Relaxed structures: P63/mmc Ru(10-10) on I4/mcm KN3(112)

4 cells of Ru(10-10) on 1 of KN3(112), with [1-210] along [11-1]; the film is strained by +1.9% and +0.4% in the plane and −0.6% along its normal. The learned potential PET-MAD placed the film on the substrate, for up to three pairs of terminations. DFT then relaxed up to 6 Å on each side of the interface, with the rest of the substrate held and the rest of the film rigid, and the same atoms of each slab alone.

The interface (14 K, 42 N and 40 Ru atoms), relaxed in r2SCAN+rVV10:
96
Lattice="5.5027 0 0 0 8.5679 0 0 0 43.2" pbc="T T F"
N 0.662 6.427 6.88
K 2.355 4.36 7.446
K 2.354 8.493 7.445
N 5.132 0.967 7.483
N 5.136 2.143 7.481
N 5.138 3.32 7.473
N 5.174 6.428 7.496
N 4.171 6.428 8.12
N 2.657 2.143 9.276
N 1.78 2.145 10.06
K 4.556 4.296 10.122
N 1.808 5.249 10.134
N 1.808 6.424 10.128
N 1.805 7.598 10.127
K 4.552 8.562 10.124
N 0.905 2.145 10.843
N 4.923 6.426 12.088
K 1.251 0 12.83
N 4.003 0.96 12.83
N 4.003 2.142 12.83
N 4.003 3.324 12.83
K 1.251 4.284 12.83
N 4.003 6.426 12.83
N 3.083 6.426 13.572
N 1.587 2.142 14.777
K 3.419 0 15.518
N 0.667 2.142 15.518
K 3.419 4.284 15.518
N 0.667 5.244 15.518
N 0.667 6.426 15.518
N 0.667 7.608 15.518
N 5.25 2.142 16.26
N 3.755 6.426 17.465
K 0.084 0 18.207
N 2.835 0.96 18.207
N 2.835 2.142 18.207
N 2.835 3.324 18.207
K 0.084 4.284 18.207
N 2.835 6.426 18.207
N 1.915 6.426 18.949
N 0.409 2.155 20.171
K 2.337 8.519 20.831
K 2.343 4.251 20.912
N 5.042 7.584 20.929
N 5.047 2.182 20.969
N 5.107 5.232 21.019
N 5.074 6.41 20.974
N 4.182 2.211 21.767
N 2.555 6.339 22.889
N 1.595 0.973 23.176
N 1.647 6.466 23.629
K 4.431 0.09 23.744
K 4.521 4.399 23.846
N 1.763 1.833 23.937
N 0.728 6.6 24.353
N 1.937 2.735 24.711
Ru 3.263 2.547 26.517
Ru 0.614 2.58 26.52
Ru 0.587 6.837 26.479
Ru 3.317 6.84 26.571
Ru 1.936 0.391 27.217
Ru 4.706 0.43 27.215
Ru 1.952 4.729 27.239
Ru 4.698 4.691 27.231
Ru 1.943 2.559 28.744
Ru 4.69 2.558 28.734
Ru 4.685 6.844 28.742
Ru 1.953 6.844 28.754
Ru 0.56 0.42 29.477
Ru 3.325 0.424 29.477
Ru 0.561 4.699 29.482
Ru 3.326 4.694 29.483
Ru 0.574 2.558 31.075
Ru 3.315 2.558 31.078
Ru 0.57 6.844 31.071
Ru 3.32 6.843 31.08
Ru 1.944 0.417 31.807
Ru 4.696 0.417 31.807
Ru 1.944 4.701 31.807
Ru 4.696 4.701 31.807
Ru 1.944 2.558 33.395
Ru 4.696 2.558 33.395
Ru 1.944 6.842 33.395
Ru 4.696 6.842 33.395
Ru 0.568 0.417 34.15
Ru 3.319 0.417 34.15
Ru 0.568 4.701 34.15
Ru 3.319 4.701 34.15
Ru 0.571 2.557 35.673
Ru 3.322 2.557 35.673
Ru 0.571 6.841 35.673
Ru 3.322 6.841 35.673
Ru 1.945 0.414 36.315
Ru 4.697 0.414 36.315
Ru 1.945 4.698 36.315
Ru 4.697 4.698 36.315

The slab of I4/mcm KN3(112) alone (14 K and 42 N atoms), relaxed in r2SCAN+rVV10:
56
Lattice="5.5027 0 0 0 8.5679 0 0 0 30.72" pbc="T T F"
N 0.662 6.427 6.722
N 5.132 0.967 7.326
N 5.136 2.143 7.323
N 5.138 3.32 7.316
K 2.355 4.36 7.289
N 5.174 6.428 7.338
K 2.354 8.493 7.288
N 4.171 6.428 7.963
N 2.657 2.143 9.118
N 1.78 2.145 9.903
K 4.556 4.296 9.964
N 1.808 5.249 9.976
N 1.808 6.424 9.971
N 1.805 7.598 9.97
K 4.552 8.562 9.967
N 0.905 2.145 10.686
N 4.923 6.426 11.931
K 1.251 0 12.672
N 4.003 0.96 12.672
N 4.003 2.142 12.672
N 4.003 3.324 12.672
K 1.251 4.284 12.672
N 4.003 6.426 12.672
N 3.083 6.426 13.414
N 1.587 2.142 14.619
K 3.419 0 15.361
N 0.667 2.142 15.361
K 3.419 4.284 15.361
N 0.667 5.244 15.361
N 0.667 6.426 15.361
N 0.667 7.608 15.361
N 5.25 2.142 16.103
N 3.755 6.426 17.308
K 0.084 0 18.05
N 2.835 0.96 18.05
N 2.835 2.142 18.05
N 2.835 3.324 18.05
K 0.084 4.284 18.05
N 2.835 6.426 18.05
N 1.915 6.426 18.791
N 0.431 2.141 20.017
N 5.022 5.247 20.735
N 5.021 6.423 20.733
N 5.02 7.6 20.732
N 5.056 2.14 20.799
K 2.279 4.291 20.754
K 2.277 8.559 20.755
N 4.176 2.139 21.581
N 2.646 6.423 22.746
N 1.686 0.961 23.385
N 1.684 2.138 23.381
N 1.684 3.316 23.381
K 4.476 4.341 23.431
N 1.644 6.422 23.374
K 4.478 8.504 23.43
N 0.653 6.421 23.993

The strained slab of P63/mmc Ru(10-10) alone (40 Ru atoms), relaxed in r2SCAN+rVV10:
40
Lattice="5.5027 0 0 0 8.5679 0 0 0 23.04" pbc="T T F"
Ru 0.58 2.549 6.618
Ru 3.331 2.549 6.618
Ru 0.58 6.833 6.618
Ru 3.331 6.833 6.618
Ru 1.956 0.407 7.289
Ru 4.707 0.407 7.289
Ru 1.956 4.691 7.289
Ru 4.707 4.691 7.289
Ru 1.956 2.549 8.823
Ru 4.707 2.549 8.823
Ru 1.956 6.833 8.823
Ru 4.707 6.833 8.823
Ru 0.58 0.407 9.563
Ru 3.331 0.407 9.563
Ru 0.58 4.691 9.563
Ru 3.331 4.691 9.563
Ru 0.58 2.549 11.152
Ru 3.332 2.549 11.152
Ru 0.58 6.833 11.152
Ru 3.332 6.833 11.152
Ru 1.956 0.407 11.886
Ru 4.707 0.407 11.886
Ru 1.956 4.691 11.886
Ru 4.707 4.691 11.886
Ru 1.956 2.548 13.474
Ru 4.707 2.548 13.474
Ru 1.956 6.832 13.474
Ru 4.707 6.832 13.474
Ru 0.579 0.407 14.229
Ru 3.331 0.407 14.229
Ru 0.579 4.691 14.229
Ru 3.331 4.691 14.229
Ru 0.582 2.547 15.752
Ru 3.334 2.547 15.752
Ru 0.582 6.831 15.752
Ru 3.334 6.831 15.752
Ru 1.957 0.404 16.394
Ru 4.708 0.404 16.394
Ru 1.957 4.688 16.394
Ru 4.708 4.688 16.394
